Relaxed structures from a DFT study of these cases:
- an O vacancy near the interface of amorphous HfO2 on amorphous InGaZn4O7
- an O vacancy with added H near the interface of amorphous HfO2 on amorphous InGaZn4O7

They can include metastable forms and reference structures, such as a clean host or a free molecule. Learned potentials proposed many of the starting structures, and made any amorphous part.

A periodic cell (Ga11HHf40In11O156Zn44, charge +2, net moment 1 μB), relaxed in r2SCAN:
263
Lattice="11 0 0 0 11 0 0 0 26.5684" pbc="T T T"
O 4.496 8.601 0.111
O 9.744 9.798 0.078
O 10.996 7.223 0.513
O 3.009 6.459 0.593
In 1.426 2.593 0.808
O 6.896 9.012 0.958
Zn 7.398 7.12 1.065
O 1.874 10 1.126
Zn 0.041 10.891 1.183
O 6.21 5.584 1.257
Zn 5.808 1.86 1.442
O 1.317 4.55 1.447
Zn 2.938 8.372 1.408
O 5.244 10.983 1.541
In 7.967 10.613 1.827
O 10.805 1.69 1.996
Zn 4.44 5.94 1.965
Zn 3.351 0.094 2.067
Zn 10.238 7.668 2.222
O 7.621 1.606 2.405
O 2.57 1.848 2.415
O 5.233 3.4 2.438
Zn 5.567 9.08 2.505
O 8.873 4.181 2.643
Zn 6.883 4.364 2.663
Ga 9.222 2.411 2.794
O 8.443 7.25 2.754
O 4.223 7.784 2.823
Zn 1.469 5.162 3.233
O 3.428 5.426 3.604
Zn 0.936 1.855 3.701
In 3.686 3.209 3.728
O 0.104 6.465 3.662
O 6.953 9.913 3.666
O 10.293 9.124 3.808
O 3.904 10.598 3.93
In 8.987 5.692 4.147
Zn 5.699 0.238 4.367
O 1.689 3.519 4.429
O 9.921 1.886 4.494
O 2.177 8.352 4.502
Zn 8.226 8.704 4.478
O 7.03 4.881 4.584
Ga 3.6 7.045 4.585
Zn 10.102 10.922 4.598
Ga 0.405 7.939 4.763
O 5.008 2.073 4.972
O 1.215 0.289 5.051
Ga 2.695 10.035 5.132
Zn 6.361 3.354 5.464
O 8.262 7.184 5.655
O 5.039 7.389 5.669
Zn 1.025 4.686 5.925
O 10.027 4.953 5.862
O 8.881 10.368 6.021
Zn 9.548 3.057 6.108
Zn 6.496 6.139 6.087
O 2.358 6.1 6.239
O 5.972 10.863 6.365
Ga 1.146 1.339 6.612
O 0.08 7.94 6.557
Zn 4.653 1.339 6.737
O 7.748 2.41 6.699
Zn 5.354 8.991 6.703
O 5.331 4.494 6.85
O 3.272 9.48 6.831
Ga 7.68 0.488 6.874
O 0.442 2.991 6.919
O 2.83 1.119 7.336
In 9.458 6.568 7.319
Zn 10.181 9.581 7.322
Zn 3.693 5.297 7.447
Zn 1.989 7.667 7.534
O 0.063 0.31 7.694
O 7.616 5.519 7.934
O 6.35 8.337 8.297
In 6.569 3.653 8.395
Ga 2.674 10.462 8.422
O 5.211 2.024 8.482
O 7.72 0.266 8.693
Zn 0.639 3.877 8.715
O 10.673 5.557 8.726
O 9.391 8.395 8.706
O 3.49 6.897 8.816
O 1.468 9.096 8.816
O 2.603 4.151 8.851
Zn 3.309 2.366 9.192
Ga 0.256 0.925 9.433
Zn 4.641 8.356 9.39
Zn 5.789 0.526 9.536
O 4.224 10.257 9.528
In 6.744 6.452 9.575
O 2.067 0.782 9.787
In 7.704 9.343 9.758
O 10.734 2.597 9.866
O 5.347 4.894 9.992
In 10.919 8.926 10.25
Zn 8.292 1.372 10.385
O 7.379 3.128 10.377
In 3.293 5.497 10.411
O 10.122 10.873 10.372
Ga 10.288 5.897 10.465
O 6.074 8.004 10.807
O 8.431 6.116 10.863
O 4.044 2.139 11.038
O 0.546 7.116 11.039
O 6.929 0.003 11.053
Zn 5.585 3.36 11.331
In 3.393 0.025 11.469
O 8.928 8.862 11.468
Zn 8.419 4.267 11.631
Zn 10.814 2.635 11.829
O 10.429 4.56 11.75
O 1.651 9.836 11.883
O 2.285 4.61 12.069
O 3.733 6.901 12.056
Zn 2.098 7.98 12.065
Zn 9.368 10.632 12.203
O 9.104 1.627 12.257
Zn 2.76 2.688 12.455
Zn 8.272 7.383 12.518
Ga 5.186 7.982 12.495
O 4.729 9.762 12.524
Zn 6.384 10.799 12.904
Zn 0.596 5.529 13.044
O 1.016 1.825 13.14
O 5.165 4.044 13.116
O 3.757 0.978 13.445
O 6.503 7.061 13.427
Zn 3.541 5.203 13.524
Zn 1.057 10.837 13.534
O 8.194 4.138 13.567
O 6.562 1.631 13.739
O 1.394 7.258 13.708
Ga 8.285 2.299 13.818
O 9.552 6.705 13.839
O 10.221 10.038 13.833
Zn 6.474 5.091 14.028
Zn 10.722 8.183 14.275
O 7.167 9.63 14.271
O 3.008 3.259 14.428
Zn 4.072 10.365 14.623
Hf 4.86 2.28 14.658
O 0.01 4.373 14.662
O 4.489 8.39 14.758
O 2.094 10.008 14.996
O 9.309 1.54 15.136
Hf 1.179 2.815 15.069
Hf 9.305 5.321 15.319
O 3.164 5.926 15.307
Hf 8.752 10.383 15.345
Hf 2.551 7.857 15.357
Hf 6.502 7.906 15.507
O 7.298 5.965 15.619
O 5.253 3.875 15.927
O 4.799 0.771 16.041
O 0.627 7.939 16.093
O 8.47 8.399 16.09
O 8.266 3.813 16.226
O 0.846 1.302 16.27
O 7.573 0.479 16.576
O 10.284 10.053 16.573
O 1.989 3.54 16.837
Hf 3.552 4.813 16.964
O 5.332 6.557 16.984
O 5.883 9.104 17.048
Hf 1.315 10.386 16.986
O 9.824 6.062 17.124
Hf 8.812 2.098 17.178
O 2.865 8.796 17.197
Hf 6.675 4.725 17.363
Hf 10.093 8.079 17.393
Hf 5.864 0.076 17.684
O 10.314 3.53 18.036
Hf 4.45 7.938 18.19
O 10.141 1.035 18.336
O 7.292 2.834 18.288
O 3.011 6.217 18.31
O 2.069 0.593 18.391
Hf 1.007 2.289 18.36
O 4.935 4.257 18.427
O 0.333 9.383 18.619
O 7.718 5.839 18.76
O 8.775 8.654 18.897
O 7.472 0.214 19.046
O 4.663 9.892 18.985
Hf 9.624 5.113 19.148
O 5.139 1.476 19.22
O 2.31 3.729 19.314
O 0.362 6.821 19.338
Hf 9.373 10.599 19.537
O 5.649 7.414 19.809
Hf 4.222 3.217 20.003
Hf 1.903 5.626 20.043
Hf 7.682 7.638 20.232
Hf 7.208 1.954 20.28
O 8.658 3.623 20.337
Hf 1.134 8.723 20.322
O 0.587 2.024 20.447
O 2.833 7.539 20.556
Hf 4.364 10.941 20.611
O 10.954 4.66 20.731
O 8.97 1.07 20.873
O 9.055 6.421 20.912
O 2.432 10.194 21.032
O 10.948 10.345 21.003
O 5.923 3.404 21.071
O 3.383 1.679 21.161
O 3.603 4.946 21.224
O 8.389 9.501 21.28
O 6.162 0.51 21.459
Hf 9.989 2.718 21.516
Hf 4.72 7.35 21.654
Hf 1.596 0.902 21.793
O 4.808 9.399 21.894
O 0.174 8.014 22.019
O 6.774 7.94 22.132
O 1.45 5.853 22.331
Hf 10.273 5.815 22.399
O 5.78 5.868 22.636
O 7.876 2.519 22.666
Hf 9.888 9.942 22.718
Hf 6.655 10.001 22.698
O 10.826 1.101 22.932
O 1.795 2.968 22.911
Hf 6.549 4.039 22.928
Hf 2.925 4.515 23.108
O 10.367 3.887 23.179
O 8.353 5.469 23.397
O 3.593 7.397 23.357
Hf 1.544 7.595 23.53
O 4.647 3.426 23.594
O 8.339 10.88 23.6
O 8.93 8.277 23.703
O 2.354 0.542 23.796
Hf 7.156 7.04 24.03
O 0.296 9.417 24.228
O 5.782 0.541 24.256
Hf 0.489 2.369 24.501
O 0.015 6.592 24.465
O 6.179 8.872 24.51
Hf 7.738 1.525 24.649
Hf 4.094 1.809 24.812
O 2.503 5.66 24.784
O 7.218 3.593 24.942
Zn 9.183 4.147 24.864
O 9.537 2.098 25.123
O 5.683 6.1 25.206
O 2.238 8.359 25.303
Hf 4.007 7.143 25.44
Hf 1.946 10.385 25.431
O 2.406 2.789 25.497
Hf 9.903 8.045 25.467
O 0.071 4.078 25.732
O 3.784 0.061 25.898
O 8.287 6.986 25.859
O 0.743 0.889 26.084
Hf 5.707 10.168 26.093
H 9.144 10.45 26.215
O 7.444 0.355 26.335
O 5.165 2.568 26.284
Zn 5.966 4.391 26.252
Hf 1.144 5.686 26.376

A periodic cell (Ga11HHf40In11O156Zn44, charge +2, net moment 1 μB), relaxed in r2SCAN:
263
Lattice="11 0 0 0 11 0 0 0 26.5684" pbc="T T T"
O 4.524 8.528 0.052
Zn 10.006 0.635 0.196
O 3.006 6.427 0.575
O 0.252 7.486 0.598
O 9.644 9.68 0.579
H 0.898 8.228 0.727
In 1.419 2.527 0.852
O 6.811 8.938 0.944
Zn 7.361 7.056 1.039
O 2.023 9.769 1.009
O 6.171 5.533 1.224
Zn 5.791 1.812 1.427
O 1.292 4.513 1.434
Zn 3.144 8.306 1.495
O 5.243 10.934 1.546
In 7.889 10.518 1.722
O 10.632 1.728 1.819
Zn 4.425 5.838 1.992
Zn 3.323 10.985 2.064
Zn 10.037 8.19 2.185
O 7.673 1.494 2.337
O 2.519 1.737 2.436
O 5.194 3.348 2.421
O 8.795 4.195 2.611
O 8.444 7.262 2.642
Zn 5.63 9.018 2.615
Zn 6.82 4.36 2.687
Ga 9.184 2.444 2.766
O 4.331 7.679 2.88
Zn 1.406 5.183 3.219
Zn 0.867 1.81 3.635
O 3.384 5.38 3.598
O 0.071 6.524 3.587
In 3.639 3.16 3.733
O 7.038 9.943 3.653
O 10.248 9.209 3.884
O 3.945 10.531 3.919
In 8.993 5.775 4.059
Zn 5.718 0.255 4.347
O 9.934 1.896 4.441
O 1.625 3.493 4.36
O 2.184 8.339 4.462
O 7.03 4.91 4.573
Ga 3.569 6.97 4.647
Ga 0.398 7.942 4.713
Zn 8.216 8.869 4.747
Zn 10.163 10.97 4.715
O 5.011 2.07 4.961
O 1.24 0.297 5.052
Ga 2.707 10.012 5.121
Zn 6.355 3.378 5.463
O 8.263 7.203 5.642
O 5.031 7.374 5.691
O 10.025 4.982 5.795
Zn 1.02 4.693 5.869
Zn 9.551 3.095 6.072
Zn 6.506 6.144 6.091
O 8.891 10.366 6.074
O 2.387 6.094 6.196
O 5.991 10.855 6.34
O 0.099 7.939 6.522
Ga 1.178 1.373 6.603
Zn 4.674 1.34 6.736
O 7.764 2.419 6.674
Zn 5.341 8.988 6.704
O 3.267 9.47 6.83
Ga 7.677 0.512 6.894
O 0.452 3.021 6.889
O 5.332 4.486 6.852
O 2.849 1.122 7.339
In 9.473 6.564 7.293
Zn 10.274 9.575 7.368
Zn 3.695 5.288 7.454
Zn 1.989 7.676 7.516
O 0.054 0.361 7.67
O 7.629 5.52 7.915
O 6.36 8.342 8.287
In 6.583 3.65 8.393
Ga 2.674 10.466 8.42
O 5.222 2.017 8.488
O 7.715 0.281 8.707
Zn 0.644 3.882 8.694
O 10.682 5.563 8.715
O 9.409 8.393 8.707
O 2.608 4.15 8.846
O 3.461 6.906 8.806
O 1.416 9.128 8.773
Zn 3.317 2.365 9.192
Ga 0.254 0.936 9.424
Zn 4.648 8.345 9.367
O 4.217 10.245 9.533
Zn 5.784 0.517 9.55
In 6.758 6.448 9.561
In 7.72 9.344 9.745
O 2.066 0.779 9.787
O 10.749 2.611 9.866
O 5.343 4.905 9.995
In 10.923 8.926 10.268
Zn 8.285 1.381 10.391
O 7.38 3.138 10.395
In 3.283 5.499 10.406
O 10.125 10.88 10.367
Ga 10.297 5.894 10.456
O 6.079 8.005 10.792
O 8.44 6.119 10.865
O 4.04 2.138 11.047
O 0.562 7.109 11.041
O 6.934 10.996 11.065
Zn 5.577 3.369 11.325
In 3.392 0.022 11.467
O 8.935 8.865 11.476
Zn 8.427 4.272 11.637
Zn 10.826 2.639 11.825
O 10.432 4.566 11.758
O 1.65 9.831 11.893
O 2.285 4.607 12.085
O 3.735 6.891 12.072
Zn 2.102 7.973 12.072
Zn 9.367 10.64 12.197
O 9.114 1.632 12.263
Zn 2.76 2.688 12.465
Zn 8.277 7.377 12.51
Ga 5.196 7.977 12.46
O 4.719 9.751 12.546
Zn 6.381 10.791 12.906
Zn 0.611 5.521 13.043
O 5.169 4.034 13.131
O 1.014 1.828 13.161
O 6.497 7.067 13.428
O 3.758 0.979 13.454
Zn 3.554 5.21 13.517
Zn 1.055 10.837 13.536
O 8.207 4.142 13.587
O 1.384 7.263 13.72
O 6.572 1.621 13.757
Ga 8.29 2.3 13.817
O 10.213 10.046 13.843
O 9.538 6.712 13.859
Zn 6.483 5.096 14.017
Zn 10.714 8.189 14.268
O 7.148 9.629 14.291
O 3.011 3.258 14.458
Zn 4.068 10.36 14.624
Hf 4.864 2.269 14.658
O 0.017 4.377 14.683
O 4.477 8.392 14.807
O 2.087 10.014 15.013
O 9.306 1.544 15.149
Hf 1.178 2.81 15.082
Hf 9.306 5.319 15.324
O 3.157 5.929 15.306
Hf 8.741 10.389 15.344
Hf 2.54 7.861 15.363
Hf 6.49 7.904 15.501
O 7.293 5.963 15.625
O 5.258 3.863 15.94
O 4.8 0.764 16.052
O 0.613 7.969 16.107
O 8.46 8.402 16.093
O 0.837 1.302 16.297
O 8.272 3.819 16.256
O 7.565 0.481 16.583
O 10.257 10.071 16.6
O 1.987 3.532 16.863
Hf 3.558 4.795 16.935
O 5.324 6.536 16.992
Hf 1.296 10.375 16.997
O 9.824 6.064 17.145
O 5.882 9.089 17.064
Hf 8.812 2.088 17.184
O 2.847 8.781 17.22
Hf 6.667 4.721 17.363
Hf 10.061 8.086 17.385
Hf 5.861 0.062 17.686
O 10.316 3.524 18.059
Hf 4.443 7.931 18.184
O 7.288 2.82 18.299
O 2.997 6.188 18.304
O 2.057 0.569 18.411
O 10.134 1.039 18.368
Hf 1.005 2.271 18.377
O 4.926 4.244 18.432
O 0.306 9.372 18.648
O 7.709 5.83 18.781
O 8.754 8.644 18.903
O 7.475 0.194 19.05
O 4.66 9.873 19
O 5.133 1.457 19.225
Hf 9.608 5.089 19.157
O 2.3 3.699 19.348
O 0.367 6.818 19.414
Hf 9.376 10.579 19.552
O 5.644 7.398 19.803
Hf 4.22 3.197 19.997
Hf 1.925 5.622 20.014
Hf 7.676 7.616 20.228
Hf 7.2 1.932 20.27
Hf 1.119 8.711 20.348
O 8.632 3.608 20.361
O 0.594 2.007 20.479
O 2.827 7.534 20.558
Hf 4.359 10.913 20.626
O 10.92 4.617 20.752
O 8.959 1.052 20.888
O 9.064 6.417 20.918
O 10.957 10.349 21.033
O 5.912 3.364 21.091
O 2.43 10.179 21.058
O 3.392 1.658 21.179
O 3.618 4.966 21.195
O 8.424 9.49 21.302
O 6.163 0.469 21.445
Hf 9.98 2.686 21.522
Hf 4.732 7.336 21.645
Hf 1.615 0.888 21.818
O 4.777 9.367 21.943
O 6.789 7.943 22.126
O 0.163 8.06 22.105
O 1.39 5.825 22.36
Hf 10.257 5.762 22.383
O 5.858 5.855 22.57
O 7.885 2.503 22.697
Hf 6.666 9.983 22.7
Hf 9.893 9.974 22.752
O 1.859 3.028 22.949
Hf 6.566 4.037 22.919
O 10.839 1.112 22.961
Hf 2.996 4.601 23.093
O 10.347 3.829 23.216
O 3.564 7.063 23.296
O 8.396 5.485 23.405
O 4.676 3.465 23.618
Hf 1.501 7.526 23.557
O 8.321 10.913 23.579
O 2.36 0.589 23.83
O 8.893 8.369 23.782
Hf 7.184 7.042 24.037
O 5.774 0.534 24.225
O 0.189 9.5 24.434
Hf 0.559 2.406 24.478
O 6.172 8.851 24.491
Hf 7.672 1.513 24.643
O 10.999 6.686 24.639
Hf 4.06 1.813 24.782
O 2.44 5.603 24.838
Zn 9.187 4.17 24.906
O 7.29 3.598 24.953
O 2.421 8.434 25.08
O 5.712 6.063 25.158
O 9.536 1.92 25.283
Hf 4.011 7.069 25.427
O 2.415 2.81 25.547
Hf 1.977 10.36 25.537
Hf 9.818 8.253 25.559
O 0.021 4.071 25.72
O 3.807 0.095 25.913
O 8.336 6.974 25.874
O 0.789 0.925 26.048
Hf 5.668 10.134 26.085
O 5.212 2.531 26.238
Zn 5.977 4.347 26.241
O 7.383 0.346 26.324
Hf 1.135 5.645 26.378

A periodic cell (Ga11HHf40In11O156Zn44, charge +2, net moment 1 μB), relaxed in r2SCAN:
263
Lattice="11 0 0 0 11 0 0 0 26.5684" pbc="T T T"
O 4.562 8.512 0.086
O 0.184 7.011 0.253
Zn 10.103 0.562 0.413
O 9.744 9.566 0.357
O 3.067 6.366 0.504
H 7.638 0.828 0.707
In 1.705 2.429 0.902
Zn 7.288 6.995 0.895
O 6.945 8.944 0.982
O 2.096 9.899 1.036
Zn 5.31 1.702 1.165
O 6.146 5.46 1.221
Zn 2.982 8.25 1.371
O 1.359 4.44 1.495
O 5.165 10.83 1.625
O 8.634 0.746 1.892
Zn 10.339 6.952 1.874
O 0.054 1.773 2.025
Zn 4.436 5.956 1.955
In 8.583 9.589 2.186
Zn 3.287 10.863 2.236
O 2.812 1.753 2.497
O 5.447 3.034 2.486
O 8.565 7.142 2.465
Zn 6.894 4.231 2.586
Zn 5.605 9.067 2.59
Ga 9.396 2.231 2.743
O 8.819 3.958 2.666
O 4.234 7.751 2.837
Zn 1.516 5.056 3.269
O 3.493 5.354 3.582
O 0.092 6.41 3.592
Zn 1.065 1.785 3.71
In 3.833 3.176 3.775
O 7.035 9.814 3.754
O 10.051 9.246 3.861
In 8.902 5.677 4.11
O 3.942 10.5 4.061
Zn 5.735 0.19 4.387
O 2.085 8.339 4.441
O 9.909 1.846 4.527
O 1.79 3.448 4.47
O 6.956 4.89 4.501
Ga 3.542 6.999 4.601
Ga 0.267 7.987 4.604
Zn 10.144 10.955 4.797
O 5.1 2.024 5.028
O 1.225 0.266 5.092
Zn 8.074 8.915 5.112
Ga 2.655 9.962 5.186
Zn 6.428 3.354 5.49
O 8.2 7.127 5.648
O 5.002 7.386 5.654
O 10.011 4.956 5.797
Zn 1.027 4.68 5.896
Zn 9.563 3.059 6.096
Zn 6.431 6.107 6.08
O 2.382 6.096 6.176
O 8.885 10.36 6.2
O 0.023 7.928 6.434
O 6.003 10.813 6.393
Ga 1.176 1.379 6.63
O 7.768 2.419 6.735
Zn 5.295 8.962 6.729
Zn 4.673 1.296 6.767
O 5.329 4.486 6.841
O 0.456 3.03 6.913
O 3.225 9.398 6.876
Ga 7.662 0.522 6.972
O 2.844 1.072 7.348
In 9.456 6.547 7.308
Zn 3.679 5.284 7.447
Zn 10.361 9.547 7.446
Zn 1.962 7.661 7.48
O 0.023 0.396 7.684
O 7.625 5.492 7.931
O 6.347 8.321 8.287
In 6.558 3.645 8.416
Ga 2.634 10.438 8.448
O 5.208 2.003 8.507
Zn 0.646 3.884 8.721
O 10.696 5.571 8.713
O 9.393 8.366 8.728
O 1.305 9.131 8.715
O 7.683 0.284 8.773
O 2.611 4.141 8.838
O 3.43 6.908 8.803
Zn 3.3 2.351 9.199
Ga 0.226 0.942 9.446
Zn 4.635 8.328 9.383
O 4.179 10.221 9.549
Zn 5.742 0.515 9.609
In 6.754 6.445 9.562
O 2.042 0.763 9.796
In 7.704 9.339 9.767
O 10.747 2.621 9.885
O 5.33 4.904 9.987
In 10.902 8.927 10.323
Zn 8.243 1.373 10.443
O 7.355 3.134 10.409
In 3.27 5.501 10.404
O 10.106 10.881 10.39
Ga 10.289 5.899 10.454
O 6.071 8.002 10.795
O 8.434 6.124 10.861
O 4.028 2.126 11.047
O 0.56 7.101 11.05
O 6.898 10.987 11.107
Zn 5.559 3.37 11.336
In 3.365 0.016 11.492
O 8.922 8.871 11.491
Zn 8.416 4.273 11.628
Zn 10.805 2.642 11.845
O 10.418 4.567 11.751
O 1.615 9.813 11.88
O 2.271 4.609 12.068
O 3.73 6.89 12.066
Zn 2.101 7.967 12.092
Zn 9.342 10.642 12.232
O 9.096 1.631 12.284
Zn 2.745 2.688 12.458
Zn 8.26 7.381 12.515
Ga 5.184 7.981 12.472
O 4.697 9.746 12.542
Zn 0.595 5.534 13.036
Zn 6.346 10.8 12.95
O 1.007 1.809 13.148
O 5.147 4.044 13.126
O 6.49 7.081 13.43
O 3.759 0.974 13.461
Zn 3.524 5.206 13.522
Zn 1.03 10.826 13.54
O 8.179 4.139 13.563
O 1.383 7.263 13.736
O 6.554 1.639 13.773
Ga 8.276 2.3 13.846
O 9.55 6.71 13.822
O 10.199 10.036 13.868
Zn 6.456 5.108 14.005
Zn 10.706 8.18 14.304
O 7.145 9.641 14.307
O 2.99 3.257 14.426
O 0.009 4.36 14.647
Hf 4.847 2.291 14.669
Zn 4.048 10.372 14.654
O 4.469 8.407 14.805
O 2.07 10.011 15.001
Hf 1.164 2.8 15.072
O 9.328 1.547 15.154
Hf 9.282 5.298 15.262
O 3.158 5.927 15.31
Hf 2.547 7.86 15.377
Hf 8.741 10.364 15.386
Hf 6.492 7.916 15.522
O 7.277 5.964 15.597
O 5.237 3.887 15.943
O 4.779 0.792 16.064
O 0.62 7.983 16.123
O 8.46 8.389 16.109
O 8.243 3.803 16.207
O 0.845 1.292 16.296
O 7.561 0.507 16.573
O 10.249 10.052 16.654
O 1.996 3.52 16.834
Hf 3.54 4.814 16.96
O 9.771 6.044 17.047
O 5.344 6.598 16.985
Hf 1.282 10.372 16.996
O 5.875 9.139 17.066
Hf 8.823 2.106 17.176
O 2.856 8.839 17.204
Hf 6.678 4.768 17.34
Hf 10.106 8.027 17.443
Hf 5.858 0.101 17.687
O 10.325 3.529 18.015
Hf 4.438 7.982 18.188
O 7.305 2.883 18.282
O 2.992 6.259 18.261
O 2.034 0.558 18.437
O 10.15 1.065 18.381
Hf 1.016 2.285 18.373
O 4.952 4.322 18.427
O 0.338 9.347 18.677
O 7.736 5.896 18.757
O 8.759 8.698 18.902
O 7.484 0.263 19.04
O 4.648 9.943 19.015
Hf 9.66 5.133 19.101
O 0.231 6.668 19.121
O 5.136 1.539 19.218
O 2.318 3.78 19.288
Hf 9.372 10.624 19.573
O 5.66 7.44 19.769
Hf 4.23 3.305 20
Hf 1.854 5.697 19.965
Hf 7.219 2.027 20.232
Hf 7.699 7.615 20.181
O 8.646 3.671 20.356
Hf 1.259 8.992 20.385
O 0.646 2.084 20.485
O 2.836 7.644 20.459
Hf 4.4 0.041 20.628
O 10.957 4.651 20.702
O 8.947 1.137 20.887
O 9.095 6.471 20.919
O 10.971 10.514 21.048
O 5.945 3.455 21.083
O 3.45 1.796 21.244
O 3.611 5.024 21.15
O 2.489 10.363 21.151
O 8.457 9.578 21.322
O 6.207 0.571 21.439
Hf 10.008 2.754 21.481
Hf 4.729 7.434 21.601
Hf 1.636 1.069 21.935
O 4.836 9.469 21.899
O 0.282 8.221 21.988
O 6.799 8.014 22.077
O 1.429 5.913 22.208
Hf 10.264 5.779 22.405
O 5.816 5.948 22.557
Hf 6.736 10.053 22.645
O 7.909 2.609 22.748
Hf 9.935 10.033 22.779
Hf 6.551 4.133 22.915
O 10.831 1.192 23.033
O 1.829 3.003 23.016
Hf 2.928 4.604 23.02
O 10.338 3.891 23.166
O 3.593 7.288 23.252
O 8.298 5.512 23.356
Hf 1.527 7.613 23.494
O 4.636 3.541 23.585
O 8.338 10.957 23.628
O 2.516 0.57 23.844
O 8.891 8.392 23.773
Hf 7.16 7.141 23.96
O 5.819 0.749 24.164
O 10.941 6.652 24.25
O 0.252 9.464 24.377
Hf 4.121 1.724 24.548
O 6.227 8.987 24.497
Hf 7.754 1.657 24.578
Hf 0.23 2.622 24.617
O 2.444 5.732 24.673
O 7.164 3.659 25.015
O 5.724 6.158 25.149
O 2.401 8.465 25.121
Zn 8.82 4.818 25.221
Hf 3.984 7.119 25.37
O 9.496 1.816 25.469
Hf 9.96 8.138 25.515
O 1.941 3.313 25.598
Hf 2.018 10.396 25.585
O 10.559 4.278 25.751
O 8.376 6.796 25.798
O 3.907 0.111 25.883
O 0.844 0.983 26.057
O 4.645 2.725 26.227
Zn 5.725 4.359 26.181
Hf 5.715 10.088 26.214
Hf 1.226 5.32 26.292
O 7.027 0.808 26.465
